Relaxed structures from a DFT study of these cases:
- Ga on In's site with added H near the interface of amorphous HfO2 on amorphous In2O3
- Ga on In's site near the interface of amorphous HfO2 on amorphous In2O3

They can include metastable forms and reference structures, such as a clean host or a free molecule. Learned potentials proposed many of the starting structures, and made any amorphous part.

A periodic cell (GaHHf40In51O158, charge +3), relaxed in r2SCAN:
251
Lattice="11 0 0 0 11 0 0 0 26.2338" pbc="T T T"
O 10.889 9.514 0.026
Hf 5.559 5.514 0.316
O 9.527 7.185 0.305
Hf 7.72 8.157 0.252
O 5.835 9.486 0.283
O 10.96 4.588 0.448
O 3.86 6.466 0.54
In 9.828 0.248 0.646
O 1.077 0.861 0.562
In 1.779 5.708 0.659
O 7.738 0.888 0.753
O 2.724 3.7 0.995
O 2.791 9.725 1.123
In 5.746 0.363 1.412
In 0.773 2.906 1.374
In 4.287 8.314 1.391
O 3.808 1.307 1.607
O 6.498 7.2 1.65
O 8.671 9.375 1.7
O 9.918 2.006 1.894
In 10.737 8.378 1.913
In 7.944 2.877 2.038
O 5.603 4.628 2.089
O 1.536 7.33 2.102
In 2.15 0.195 2.461
O 6.128 2.041 2.666
In 4.225 3.099 2.702
O 1.048 4.834 2.889
O 8.25 4.699 3.129
O 0.216 10.245 3.082
O 1.391 2.004 3.278
O 5.659 10.217 3.283
In 6.479 5.976 3.444
O 4.28 7.534 3.387
In 7.507 9.215 3.372
In 10.166 5.386 3.584
In 2.393 6.496 3.791
O 10.048 7.504 3.754
In 10.331 1.469 3.914
O 8.291 1.978 4.104
O 3.548 4.543 4.177
O 7.168 7.594 4.523
O 2.721 10.604 4.506
In 6.381 0.98 4.601
In 1.621 3.651 4.628
O 4.393 2.022 4.675
O 10.47 3.485 4.783
In 4.267 9.085 4.83
In 0.831 9.635 5.027
O 7.896 10.413 5.039
O 2.272 8.098 5.307
In 8.29 3.652 5.411
O 6.419 5.035 5.408
O 1.344 5.633 5.564
In 8.982 7.59 5.645
O 10.762 0.519 5.7
O 9.227 5.556 5.67
In 4.821 3.727 5.837
In 3.265 0.904 6.141
O 5.144 10.715 6.202
O 6.745 2.418 6.251
O 1.927 2.62 6.423
O 10.425 8.936 6.499
O 4.663 7.93 6.614
In 9.048 10.612 6.697
In 10.797 4.988 6.928
In 2.672 6.747 6.975
In 6.066 6.382 7.08
O 7.592 7.991 7.199
O 4.218 5.22 7.26
In 0.386 1.694 7.477
O 4.265 2.343 7.537
O 9.73 3.179 7.466
O 1.965 10.933 7.608
In 5.784 9.401 7.794
In 6.103 1.472 7.989
O 1.558 5.038 8.138
O 10.146 6.521 8.259
O 7.503 10.834 8.264
O 10.268 0.164 8.359
In 3.003 3.667 8.524
In 0.488 9.281 8.51
O 7.304 5.336 8.621
O 1.857 7.702 8.659
In 8.344 7.251 9.037
O 5.885 7.804 9.124
O 4.801 10.998 9.096
In 8.73 3.618 9.304
O 1.504 2.257 9.354
O 6.814 2.626 9.542
In 2.665 0.452 9.573
In 0.682 6.072 9.697
O 9.646 8.92 9.659
H 3.176 7.588 10.023
In 8.932 10.993 9.956
O 4.055 4.33 10.174
O 10.351 4.513 10.193
In 6.048 4.568 10.158
O 1.359 10.051 10.376
O 9.419 1.932 10.655
Ga 5.772 7.909 10.931
In 5.411 0.541 11.028
O 3.482 7.582 10.96
In 0.364 2.913 11.108
O 7.815 7.456 11.121
O 3.523 1.236 11.357
O 7.709 4.401 11.441
O 0.469 7.187 11.437
O 1.65 4.759 11.539
O 5.914 9.59 11.634
O 5.609 6.198 11.671
In 9.675 8.299 11.752
In 3.61 5.441 11.948
In 1.902 8.728 11.854
O 8.968 10.294 11.963
O 6.871 1.12 12.259
In 8.282 2.671 12.429
In 7.536 6.041 12.742
O 0.925 1.578 12.776
O 10.219 3.693 12.933
In 0.142 5.54 12.894
In 2.993 2.324 13.092
O 4.457 3.799 13.147
O 0.222 9.065 13.252
In 7.219 10.283 13.25
O 9.419 6.866 13.354
O 3.166 9.186 13.436
In 10.359 10.926 13.444
O 3.512 6.33 13.918
O 6.128 8.504 13.91
O 9.241 1.562 14.014
O 7.193 3.316 14.227
O 1.637 3.877 14.195
O 6.495 5.91 14.537
O 3.696 1.014 14.578
Hf 0.12 2.635 14.594
O 8.873 9.436 14.608
Hf 4.232 8.065 14.709
O 0.631 6.321 14.8
In 2.227 10.493 14.798
Hf 5.447 4.119 14.882
O 6.918 0.3 15.124
Hf 10.428 7.985 15.137
O 0.486 0.541 15.182
O 6.308 8.438 15.392
Hf 2.359 5.441 15.492
Hf 7.981 2.117 15.68
O 9.671 3.541 15.703
O 1.223 8.822 15.676
O 3.596 3.849 15.914
O 3.828 9.698 16.067
Hf 4.928 0.613 16.225
O 9.085 6.388 16.162
O 5.908 2.511 16.309
O 3.374 7.114 16.336
Hf 7.117 6.694 16.421
Hf 8.105 10.002 16.499
O 9.204 0.719 16.627
O 0.952 2.483 16.587
O 5.719 5.219 16.735
O 9.864 8.923 16.92
Hf 9.378 4.683 17.317
Hf 0.142 0.853 17.447
O 1.765 5.041 17.374
Hf 2.304 8.53 17.392
O 8.057 3.153 17.538
O 7.26 8.36 17.499
O 6.3 10.798 17.477
O 3.589 1.092 17.596
Hf 2.598 3.125 17.678
O 1.332 10.311 17.979
Hf 6.283 3.916 18.1
O 0.772 7.428 18.102
O 7.651 5.588 18.253
O 4.435 3.341 18.582
O 10.631 4.451 18.784
O 8.546 10.168 18.792
O 10.069 1.565 19.042
O 1.507 1.674 18.961
Hf 10.181 8.616 18.975
Hf 6.555 9.667 19.115
O 3.211 9.048 19.176
Hf 2.929 0.141 19.434
Hf 1.254 5.805 19.368
O 5.827 7.868 19.496
O 2.157 3.887 19.639
O 3.176 6.274 19.59
O 8.998 7.307 19.816
O 4.976 10.746 19.903
O 6.132 4.476 20.113
Hf 0.236 2.935 20.161
Hf 7.138 6.421 20.258
Hf 8.953 0.551 20.43
O 10.543 9.995 20.375
O 7.221 1.8 20.575
Hf 4.111 3.647 20.556
O 0.447 7.511 20.574
Hf 4.031 7.665 20.571
O 3.657 1.686 20.815
O 7.217 10.238 21.034
O 0.311 4.939 21.166
O 1.974 10.722 21.238
O 9.594 2.469 21.345
O 8.47 5.138 21.258
Hf 5.658 0.769 21.557
O 5.469 6.63 21.561
Hf 7.483 3.485 21.834
Hf 0.879 9.111 21.826
Hf 9.903 6.547 21.865
O 1.109 2.475 21.993
O 3.217 4.718 21.98
O 7.821 7.564 22.001
O 5.399 2.838 22.149
O 2.765 8.049 22.085
O 9.291 0.142 22.394
O 10.014 8.533 22.669
O 4.274 10.914 22.734
Hf 2.51 1.079 22.834
Hf 8.047 9.561 22.903
Hf 1.337 4.457 23.02
O 6.491 4.782 23.192
O 0.659 6.478 23.172
Hf 10.248 1.777 23.295
Hf 6.512 6.798 23.42
O 6.789 0.319 23.505
O 8.233 2.78 23.52
Hf 4.461 4.407 23.624
O 6.163 8.833 23.629
O 0.832 0.569 23.797
O 3.021 2.828 23.818
O 9.227 6.275 23.905
O 1.164 9.021 23.884
O 10.78 3.652 24.008
O 4.597 6.43 24.041
Hf 2.633 7.299 24.072
O 2.515 5.225 24.491
Hf 5.04 10.305 24.55
Hf 10.468 7.875 24.726
O 8.574 9.014 24.816
O 3.161 0.451 24.866
O 9.379 1.12 25.029
O 3.532 8.919 24.957
Hf 7.449 1.776 25.112
In 9.413 4.724 25.319
O 6.923 6.561 25.443
O 5.007 3.886 25.512
O 5.508 1.127 25.589
O 1.252 7.307 25.626
Hf 1.792 10.138 25.574
In 3.576 2.262 25.885
O 7.86 3.589 26.191

A periodic cell (GaHHf40In51O158, charge +3), relaxed in r2SCAN:
251
Lattice="11 0 0 0 11 0 0 0 26.2338" pbc="T T T"
O 10.886 9.523 0.022
Hf 5.54 5.534 0.303
O 9.523 7.197 0.31
Hf 7.715 8.165 0.251
O 5.833 9.499 0.278
O 10.941 4.599 0.453
O 3.841 6.484 0.534
O 1.069 0.872 0.558
In 9.821 0.253 0.656
In 1.765 5.716 0.672
O 7.731 0.896 0.757
O 2.712 3.711 0.989
O 2.789 9.744 1.122
In 5.735 0.379 1.408
In 0.762 2.912 1.36
In 4.28 8.328 1.389
O 3.8 1.324 1.605
O 6.475 7.219 1.639
O 8.664 9.388 1.695
O 9.907 2.019 1.894
In 10.733 8.389 1.906
In 7.933 2.893 2.034
O 5.591 4.645 2.075
O 1.539 7.354 2.096
In 2.141 0.212 2.458
O 6.121 2.055 2.666
In 4.22 3.116 2.697
O 1.043 4.858 2.882
O 8.227 4.717 3.13
O 0.201 10.265 3.068
O 1.381 2.024 3.269
O 5.635 10.233 3.274
In 6.44 6.002 3.438
O 4.284 7.537 3.387
In 7.487 9.246 3.36
In 10.152 5.399 3.564
O 10.051 7.514 3.743
In 2.387 6.513 3.785
In 10.323 1.499 3.916
O 8.282 2.005 4.107
O 3.549 4.558 4.171
O 7.159 7.617 4.5
O 2.702 10.627 4.503
In 6.367 1.002 4.606
In 1.622 3.668 4.617
O 4.388 2.038 4.677
O 10.466 3.514 4.784
In 4.248 9.101 4.821
In 0.81 9.648 5.011
O 7.873 10.441 5.03
O 2.258 8.121 5.281
In 8.263 3.687 5.395
O 6.399 5.059 5.408
O 1.357 5.648 5.556
In 8.962 7.611 5.619
O 10.754 0.545 5.698
O 9.215 5.579 5.658
In 4.811 3.737 5.844
In 3.261 0.917 6.14
O 5.123 10.713 6.19
O 6.736 2.435 6.26
O 1.935 2.636 6.41
O 10.377 8.969 6.471
O 4.639 7.936 6.608
In 9.027 10.655 6.685
In 10.805 5.002 6.894
In 2.67 6.775 6.965
In 6.042 6.394 7.093
O 7.554 8.032 7.172
O 4.212 5.225 7.271
In 0.392 1.724 7.475
O 9.761 3.209 7.481
O 4.264 2.34 7.555
O 1.95 10.964 7.61
In 5.769 9.413 7.784
In 6.113 1.51 8.03
O 1.562 5.038 8.131
O 10.108 6.487 8.247
O 7.49 10.853 8.271
O 10.248 0.203 8.354
In 3.018 3.689 8.546
O 1.737 7.738 8.544
In 0.473 9.348 8.475
O 7.316 5.396 8.631
In 8.346 7.3 8.975
O 5.88 7.812 9.135
O 4.792 10.982 9.105
In 8.789 3.696 9.313
O 1.517 2.268 9.365
O 6.901 2.692 9.51
In 2.654 0.462 9.578
In 0.706 6.137 9.643
O 9.646 8.938 9.64
In 8.92 0.036 9.962
O 4.092 4.266 10.204
In 6.08 4.574 10.163
O 10.395 4.576 10.247
O 1.353 10.047 10.38
O 9.441 1.96 10.667
Ga 5.172 7.831 10.822
In 5.371 0.348 11.08
In 0.382 2.927 11.119
O 3.415 7.411 11.099
O 7.941 7.533 11.128
H 7.343 8.325 11.185
O 3.515 1.108 11.415
O 0.534 7.148 11.438
O 7.754 4.437 11.456
O 6.008 9.376 11.531
O 1.69 4.657 11.621
O 5.671 6.193 11.625
In 9.845 8.338 11.741
In 1.984 8.7 11.81
In 3.625 5.402 11.976
O 9.008 10.271 11.956
O 6.922 1.015 12.156
In 8.272 2.665 12.42
O 0.924 1.57 12.781
In 7.536 6.076 12.75
In 0.146 5.516 12.873
O 10.215 3.679 12.956
In 2.985 2.303 13.094
O 4.472 3.742 13.141
O 0.3 9.09 13.242
O 9.443 6.89 13.321
In 7.283 10.26 13.278
In 10.412 10.948 13.42
O 3.213 9.142 13.457
O 6.17 8.485 13.889
O 9.226 1.536 14.002
O 3.673 6.218 14.022
O 7.156 3.268 14.199
O 1.639 3.849 14.245
O 3.697 0.988 14.577
Hf 0.115 2.63 14.608
O 6.563 5.884 14.556
O 8.906 9.432 14.612
Hf 4.269 8.037 14.74
O 0.677 6.337 14.758
In 2.237 10.459 14.786
Hf 5.431 4.129 14.875
O 6.918 0.286 15.119
Hf 10.443 7.975 15.141
O 0.506 0.539 15.189
O 6.336 8.427 15.378
Hf 2.37 5.426 15.507
Hf 7.972 2.112 15.673
O 9.649 3.534 15.695
O 1.218 8.825 15.694
O 3.603 3.828 15.934
O 3.843 9.685 16.085
Hf 4.921 0.608 16.23
O 9.121 6.382 16.169
O 5.904 2.513 16.305
Hf 7.147 6.685 16.43
O 3.359 7.119 16.357
Hf 8.117 9.999 16.508
O 9.206 0.719 16.624
O 0.924 2.487 16.616
O 5.717 5.236 16.737
O 9.866 8.914 16.927
Hf 9.384 4.665 17.322
O 1.767 5.031 17.384
Hf 2.307 8.532 17.408
Hf 0.138 0.843 17.455
O 8.048 3.146 17.537
O 7.257 8.357 17.499
O 6.309 10.801 17.476
O 3.58 1.083 17.597
Hf 2.595 3.111 17.687
O 1.325 10.302 18.003
Hf 6.275 3.918 18.092
O 0.775 7.421 18.108
O 7.664 5.582 18.248
O 4.436 3.329 18.586
O 10.632 4.444 18.793
O 8.549 10.164 18.792
O 10.067 1.563 19.045
O 1.506 1.664 18.974
Hf 10.189 8.612 18.981
Hf 6.554 9.668 19.116
O 3.213 9.044 19.194
Hf 2.927 0.137 19.446
Hf 1.258 5.798 19.373
O 5.829 7.869 19.505
O 2.158 3.879 19.645
O 3.181 6.266 19.597
O 9.002 7.303 19.817
O 4.979 10.753 19.9
O 6.133 4.478 20.106
Hf 0.237 2.93 20.167
Hf 7.14 6.42 20.259
Hf 8.953 0.548 20.435
O 10.541 9.992 20.383
O 7.223 1.798 20.579
Hf 4.114 3.646 20.558
O 0.45 7.509 20.579
Hf 4.033 7.656 20.582
O 3.655 1.685 20.823
O 7.217 10.237 21.033
O 0.314 4.936 21.17
O 1.972 10.719 21.247
O 9.594 2.466 21.349
O 8.471 5.137 21.26
Hf 5.658 0.77 21.558
O 5.473 6.621 21.568
Hf 7.487 3.483 21.836
Hf 0.88 9.107 21.831
Hf 9.905 6.547 21.866
O 1.107 2.472 22
O 3.218 4.719 21.981
O 7.823 7.566 21.998
O 5.401 2.84 22.148
O 2.768 8.041 22.095
O 9.291 0.142 22.399
O 10.014 8.532 22.672
O 4.274 10.911 22.733
Hf 2.512 1.079 22.837
Hf 8.046 9.562 22.903
Hf 1.338 4.457 23.023
O 6.496 4.779 23.197
O 0.652 6.476 23.177
Hf 10.249 1.775 23.301
Hf 6.525 6.795 23.423
O 6.789 0.319 23.504
O 8.238 2.781 23.522
Hf 4.463 4.41 23.623
O 6.162 8.83 23.629
O 0.835 0.567 23.806
O 3.022 2.832 23.817
O 9.216 6.277 23.904
O 1.164 9.019 23.888
O 10.783 3.651 24.014
O 4.609 6.428 24.06
Hf 2.635 7.3 24.084
O 2.519 5.228 24.488
Hf 5.041 10.306 24.551
Hf 10.465 7.877 24.728
O 8.57 9.016 24.815
O 3.164 0.457 24.865
O 9.377 1.118 25.033
O 3.529 8.924 24.962
Hf 7.449 1.776 25.113
In 9.405 4.722 25.311
O 6.931 6.56 25.446
O 5.002 3.892 25.512
O 5.505 1.135 25.584
O 1.243 7.303 25.627
Hf 1.786 10.15 25.569
In 3.572 2.272 25.883
O 7.857 3.587 26.186

A periodic cell (GaHHf40In51O158, charge +3), relaxed in r2SCAN:
251
Lattice="11 0 0 0 11 0 0 0 26.2338" pbc="T T T"
O 10.884 9.52 0.019
Hf 7.719 8.158 0.244
Hf 5.573 5.508 0.325
O 9.526 7.185 0.295
O 5.833 9.484 0.284
O 10.962 4.593 0.456
O 3.873 6.458 0.542
In 9.823 0.251 0.639
O 1.076 0.867 0.557
In 1.785 5.71 0.635
O 7.737 0.891 0.75
O 2.726 3.703 0.994
O 2.783 9.736 1.113
In 5.748 0.366 1.41
In 0.775 2.906 1.365
In 4.272 8.32 1.367
O 3.811 1.31 1.607
O 6.524 7.197 1.661
O 8.671 9.373 1.697
O 9.917 2.008 1.885
In 10.734 8.382 1.903
In 7.947 2.885 2.043
O 5.616 4.621 2.098
O 1.534 7.339 2.076
In 2.149 0.199 2.454
O 6.135 2.04 2.669
In 4.228 3.099 2.706
O 1.073 4.858 2.899
O 8.284 4.717 3.093
O 0.214 10.251 3.076
O 1.399 2.012 3.27
O 5.658 10.222 3.281
In 6.53 5.95 3.442
O 4.264 7.556 3.364
In 7.486 9.193 3.354
In 10.183 5.39 3.594
In 2.396 6.5 3.759
O 10.066 7.516 3.763
In 10.334 1.47 3.898
O 8.295 1.989 4.119
O 3.565 4.538 4.192
O 7.164 7.584 4.532
O 2.711 10.602 4.502
In 6.392 0.972 4.598
In 1.626 3.655 4.628
O 4.401 2.004 4.676
O 10.476 3.487 4.751
In 4.266 9.084 4.821
In 0.829 9.635 5.02
O 7.895 10.39 5.027
O 2.273 8.089 5.303
O 6.47 4.999 5.407
In 8.341 3.63 5.475
O 1.356 5.627 5.574
In 8.985 7.612 5.635
O 10.752 0.531 5.69
O 9.258 5.576 5.692
In 4.862 3.696 5.832
In 3.255 0.897 6.135
O 5.123 10.675 6.199
O 6.756 2.381 6.27
O 1.929 2.637 6.429
O 10.43 8.96 6.51
O 4.679 7.88 6.589
In 9.028 10.641 6.689
In 2.76 6.684 6.895
In 10.819 5.058 6.982
In 6.117 6.36 7.072
O 7.615 7.982 7.212
O 4.274 5.177 7.257
O 9.72 3.229 7.422
In 0.37 1.722 7.455
O 4.25 2.311 7.535
O 1.923 10.934 7.59
In 5.791 9.376 7.791
In 6.082 1.453 8.014
O 1.634 5.124 8.155
O 10.254 6.608 8.322
O 7.477 10.819 8.259
O 10.215 0.238 8.352
In 3.018 3.663 8.527
In 0.426 9.35 8.494
O 7.34 5.337 8.603
O 1.942 7.786 8.57
In 8.367 7.26 9.063
O 5.886 7.799 9.134
O 4.771 10.97 9.097
O 1.496 2.268 9.337
In 8.705 3.591 9.291
H 2.624 7.934 9.265
In 2.652 0.466 9.548
O 6.803 2.649 9.516
O 9.656 8.982 9.646
In 0.713 5.988 9.783
In 8.881 10.994 9.973
O 10.378 4.43 10.098
O 4.062 4.316 10.177
In 6.056 4.602 10.152
O 1.41 9.994 10.324
O 9.397 1.917 10.661
Ga 5.31 7.907 10.868
O 3.437 7.531 10.954
In 5.342 0.46 11.063
In 0.343 2.878 11.118
O 8.024 7.36 11.104
O 3.483 1.226 11.357
O 7.713 4.389 11.433
O 0.511 7.173 11.448
O 1.636 4.742 11.541
O 5.631 6.215 11.629
O 5.851 9.511 11.614
In 9.744 8.301 11.755
In 3.604 5.479 11.928
In 1.961 8.707 11.854
O 8.967 10.269 11.975
O 6.889 1.048 12.182
In 8.25 2.653 12.417
In 7.554 6.09 12.693
O 0.924 1.579 12.785
O 10.208 3.692 12.915
In 0.152 5.53 12.947
In 2.98 2.342 13.089
O 4.44 3.811 13.128
O 0.27 9.087 13.239
In 7.204 10.227 13.221
O 9.467 6.88 13.411
O 3.197 9.201 13.451
In 10.329 10.905 13.479
O 6.14 8.454 13.894
O 9.233 1.564 14.006
O 3.576 6.307 13.956
O 7.146 3.247 14.196
O 1.614 3.896 14.201
O 6.579 5.867 14.522
O 3.688 1.021 14.568
Hf 0.105 2.636 14.591
O 8.883 9.429 14.609
Hf 4.239 8.073 14.727
O 0.672 6.336 14.825
In 2.219 10.498 14.784
Hf 5.447 4.127 14.852
O 6.909 0.278 15.1
Hf 10.432 7.97 15.148
O 0.48 0.549 15.189
O 6.312 8.412 15.378
Hf 2.386 5.442 15.507
Hf 7.965 2.106 15.672
O 9.643 3.544 15.685
O 1.223 8.839 15.679
O 3.596 3.832 15.907
O 3.829 9.709 16.075
Hf 4.919 0.618 16.216
O 9.115 6.387 16.189
O 5.901 2.513 16.305
Hf 7.136 6.683 16.406
O 3.374 7.127 16.354
Hf 8.099 9.997 16.492
O 9.195 0.716 16.619
O 0.929 2.496 16.591
O 5.715 5.229 16.711
O 9.861 8.928 16.924
Hf 9.375 4.669 17.318
Hf 0.133 0.855 17.444
O 1.781 5.041 17.385
Hf 2.298 8.543 17.392
O 8.044 3.145 17.533
O 7.254 8.355 17.488
O 6.299 10.803 17.466
O 3.58 1.094 17.591
Hf 2.592 3.119 17.677
O 1.323 10.317 17.989
Hf 6.27 3.92 18.08
O 0.772 7.43 18.1
O 7.647 5.582 18.242
O 4.427 3.346 18.578
O 10.633 4.449 18.783
O 8.539 10.168 18.79
O 10.061 1.569 19.038
O 1.5 1.677 18.959
Hf 10.178 8.615 18.971
Hf 6.55 9.672 19.106
O 3.206 9.053 19.181
Hf 2.923 0.146 19.433
Hf 1.255 5.805 19.366
O 5.826 7.873 19.493
O 2.152 3.885 19.643
O 3.179 6.267 19.598
O 8.996 7.303 19.811
O 4.974 10.756 19.894
O 6.128 4.478 20.101
Hf 0.233 2.937 20.16
Hf 7.135 6.42 20.246
Hf 8.947 0.552 20.428
O 10.536 9.996 20.371
O 7.218 1.802 20.576
Hf 4.107 3.657 20.552
O 0.443 7.512 20.571
Hf 4.03 7.667 20.567
O 3.653 1.692 20.813
O 7.21 10.241 21.03
O 0.306 4.94 21.166
O 1.966 10.731 21.237
O 9.59 2.471 21.343
O 8.463 5.141 21.255
Hf 5.652 0.774 21.55
O 5.469 6.627 21.553
Hf 7.477 3.489 21.831
Hf 0.874 9.116 21.816
Hf 9.899 6.55 21.859
O 1.103 2.48 21.997
O 3.21 4.721 21.984
O 7.817 7.568 21.997
O 5.394 2.845 22.146
O 2.763 8.056 22.077
O 9.289 0.145 22.392
O 10.011 8.535 22.663
O 4.271 10.916 22.729
Hf 2.506 1.084 22.832
Hf 8.043 9.564 22.898
Hf 1.332 4.461 23.02
O 6.487 4.784 23.195
O 0.658 6.484 23.167
Hf 10.244 1.784 23.293
Hf 6.505 6.802 23.41
O 6.785 0.323 23.504
O 8.23 2.783 23.516
Hf 4.457 4.412 23.624
O 6.16 8.836 23.627
O 0.831 0.577 23.803
O 3.019 2.833 23.82
O 9.227 6.278 23.902
O 1.161 9.029 23.874
O 10.776 3.658 24.013
O 4.587 6.437 24.024
Hf 2.63 7.306 24.06
O 2.508 5.231 24.497
Hf 5.039 10.311 24.544
Hf 10.466 7.88 24.717
O 8.574 9.019 24.811
O 3.163 0.455 24.862
O 9.375 1.127 25.026
O 3.529 8.921 24.955
Hf 7.447 1.783 25.109
In 9.413 4.735 25.325
O 6.914 6.568 25.438
O 5.007 3.892 25.513
O 5.507 1.13 25.589
O 1.251 7.316 25.616
Hf 1.785 10.147 25.562
In 3.578 2.265 25.884
O 7.855 3.598 26.191

A periodic cell (GaHHf40In51O158, charge +1), relaxed in r2SCAN:
251
Lattice="11 0 0 0 11 0 0 0 26.2338" pbc="T T T"
O 10.904 9.5 0.029
O 9.54 7.148 0.23
Hf 7.733 8.201 0.194
O 5.895 9.485 0.239
Hf 5.601 5.473 0.31
O 0.037 4.59 0.403
In 9.869 0.262 0.595
O 1.108 0.81 0.59
In 1.844 5.723 0.56
O 3.941 6.477 0.58
O 7.764 0.904 0.732
O 2.759 3.687 1.002
O 2.864 9.628 1.169
In 5.778 0.341 1.396
In 0.801 2.926 1.429
In 4.445 8.302 1.502
O 3.817 1.258 1.596
O 6.578 7.266 1.738
O 8.697 9.338 1.674
O 9.947 1.994 1.885
In 10.71 8.315 1.918
In 7.96 2.833 2.045
O 5.631 4.591 2.083
O 1.473 7.205 2.121
In 2.176 0.122 2.478
O 6.141 1.989 2.686
In 4.236 3.042 2.697
O 1.025 4.699 2.921
O 8.278 4.646 3.119
O 0.241 10.143 3.087
O 5.654 10.065 3.167
O 1.398 1.913 3.296
In 7.497 9.021 3.32
O 4.295 7.416 3.447
In 6.518 5.889 3.466
In 10.183 5.312 3.668
O 9.926 7.422 3.74
In 2.396 6.377 3.784
In 10.336 1.375 3.896
O 8.299 1.872 4.1
O 3.537 4.446 4.178
O 2.722 10.458 4.489
In 6.372 0.826 4.589
O 4.345 1.9 4.63
O 7.102 7.503 4.635
In 1.616 3.539 4.669
O 10.453 3.388 4.8
In 4.289 8.948 4.915
O 7.928 10.278 4.925
In 0.84 9.519 5.041
O 2.282 7.966 5.33
O 6.426 4.885 5.377
In 8.295 3.502 5.464
O 1.287 5.524 5.552
O 10.783 0.412 5.673
O 9.202 5.448 5.75
In 8.93 7.488 5.704
In 4.828 3.569 5.814
In 3.248 0.76 6.112
O 5.143 10.575 6.135
O 6.685 2.295 6.211
O 1.875 2.478 6.451
O 10.377 8.823 6.468
In 9.058 10.562 6.61
O 4.7 7.819 6.707
In 10.793 4.794 6.984
In 6.051 6.201 7.037
In 2.648 6.598 6.986
O 4.209 5.068 7.204
O 9.672 2.969 7.402
O 7.513 7.798 7.392
In 0.37 1.484 7.535
O 4.224 2.18 7.49
O 1.914 10.77 7.543
In 6.03 1.293 7.958
In 5.867 9.218 7.961
O 7.497 10.797 7.986
O 1.594 4.902 8.112
O 10.339 6.469 8.196
O 10.206 10.957 8.39
In 2.971 3.476 8.504
In 0.441 9.074 8.535
O 7.271 5.237 8.588
O 1.923 7.574 8.684
In 8.55 6.951 9.034
O 4.719 10.769 8.98
In 8.709 3.264 9.304
O 1.514 2.067 9.382
O 6.769 2.478 9.446
H 4.232 7.391 9.443
O 5.195 7.471 9.351
In 2.649 0.233 9.512
In 0.803 5.928 9.743
O 9.666 8.7 9.703
O 10.381 4.288 9.901
In 8.688 10.621 9.935
O 4.05 4.141 10.121
In 6.053 4.409 10.126
O 6.829 9.348 10.059
O 1.344 9.861 10.352
O 9.309 1.61 10.67
Ga 6.157 7.672 11.006
In 5.404 10.649 11.015
In 0.299 2.859 11.124
O 7.965 7.017 11.08
O 3.613 0.631 11.323
O 7.769 4.014 11.315
O 1.623 4.677 11.43
O 0.413 7.089 11.43
O 5.727 5.918 11.667
In 9.638 8.175 11.818
In 3.635 5.189 11.942
In 1.823 8.665 11.944
O 3.316 7.251 12.137
O 8.805 10.09 12.1
In 7.976 2.19 12.311
O 6.576 0.641 12.354
O 5.579 8.862 12.362
In 7.853 5.512 12.735
O 1.085 1.715 12.764
O 10.194 3.754 12.847
In 3.205 1.916 12.856
O 4.456 3.503 12.991
In 0.278 5.539 12.98
O 0.121 9.007 13.299
O 9.455 6.761 13.407
O 3.063 9.391 13.51
In 7.052 9.937 13.571
In 10.191 10.819 13.592
O 9.233 1.594 13.946
O 7.073 3.158 14.028
Hf 4.276 7.843 13.97
O 4.042 5.778 14.126
O 1.49 4.148 14.253
Hf 0.12 2.728 14.506
O 6.81 5.671 14.483
O 3.783 1.06 14.647
Hf 5.339 4.158 14.749
O 0.771 6.527 14.819
O 6.084 8.265 14.818
O 8.816 9.42 14.76
In 2.275 10.597 14.944
O 0.479 0.637 15.136
O 6.924 0.329 15.236
Hf 10.441 8.007 15.217
Hf 2.456 5.523 15.51
Hf 7.961 2.262 15.626
O 9.621 3.684 15.609
O 1.12 9.02 15.758
O 3.555 3.806 15.901
O 3.303 7.417 15.87
O 9.055 6.589 16.165
Hf 6.979 6.92 16.152
Hf 4.95 0.709 16.325
O 5.92 2.695 16.279
O 3.778 10.01 16.423
O 9.24 0.918 16.609
O 0.926 2.594 16.557
O 5.607 5.463 16.607
Hf 8.172 10.188 16.646
O 9.885 9.064 17.015
Hf 9.327 4.854 17.244
Hf 2.406 8.646 17.265
O 7.085 8.585 17.308
Hf 0.155 0.961 17.431
O 1.915 5.2 17.408
O 8.019 3.338 17.474
O 6.387 0.097 17.637
O 3.645 1.324 17.716
Hf 2.593 3.197 17.664
Hf 6.224 4.149 17.962
O 1.371 10.425 17.991
O 0.826 7.524 18.096
O 7.585 5.766 18.171
O 4.399 3.627 18.544
O 10.633 4.578 18.699
O 8.543 10.224 18.834
O 10.043 1.649 19.032
O 1.466 1.764 18.954
Hf 10.27 8.691 18.991
Hf 6.525 9.755 19.106
O 3.176 9.063 19.177
Hf 1.28 5.907 19.338
Hf 2.904 0.199 19.381
O 5.845 7.927 19.455
O 2.121 3.96 19.648
O 3.224 6.28 19.666
O 9.049 7.365 19.793
O 4.926 10.75 19.933
Hf 0.207 3.048 20.119
O 6.173 4.55 20.068
Hf 7.162 6.485 20.181
Hf 8.938 0.631 20.421
O 10.57 10.092 20.392
Hf 4.099 3.778 20.516
Hf 4.053 7.747 20.548
O 7.211 1.855 20.593
O 0.488 7.604 20.59
O 3.69 1.791 20.748
O 7.187 10.305 21.033
O 0.287 5.037 21.151
O 2.007 10.81 21.222
O 9.573 2.571 21.325
O 8.463 5.227 21.253
Hf 5.615 0.859 21.515
O 5.509 6.69 21.537
Hf 7.474 3.562 21.799
Hf 9.9 6.637 21.835
Hf 0.904 9.212 21.826
O 1.095 2.577 21.968
O 3.197 4.777 22.007
O 7.842 7.659 21.972
O 5.382 2.939 22.127
O 2.796 8.126 22.076
O 9.264 0.228 22.378
O 4.278 0.018 22.746
O 10.037 8.618 22.666
Hf 2.477 1.146 22.823
Hf 8.046 9.629 22.882
Hf 1.312 4.53 23.006
O 6.502 4.824 23.211
O 0.653 6.548 23.194
Hf 10.228 1.872 23.261
Hf 6.541 6.835 23.375
O 6.797 0.358 23.532
O 8.194 2.81 23.489
Hf 4.467 4.435 23.607
O 6.184 8.868 23.627
O 0.787 0.639 23.706
O 3.024 2.86 23.835
O 9.204 6.347 23.87
O 1.201 9.09 23.875
O 10.74 3.746 23.983
O 4.607 6.459 24.001
Hf 2.674 7.349 24.029
O 2.5 5.276 24.514
Hf 5.054 10.347 24.526
Hf 10.501 7.928 24.691
O 8.611 9.078 24.807
O 3.119 0.438 24.877
O 3.586 8.932 24.927
O 9.393 1.201 25.019
Hf 7.455 1.82 25.093
In 9.423 4.84 25.364
O 5.004 3.896 25.498
O 6.905 6.599 25.452
O 5.505 1.152 25.597
O 1.327 7.422 25.625
Hf 1.856 10.052 25.651
In 3.567 2.244 25.882
O 7.859 3.649 26.198
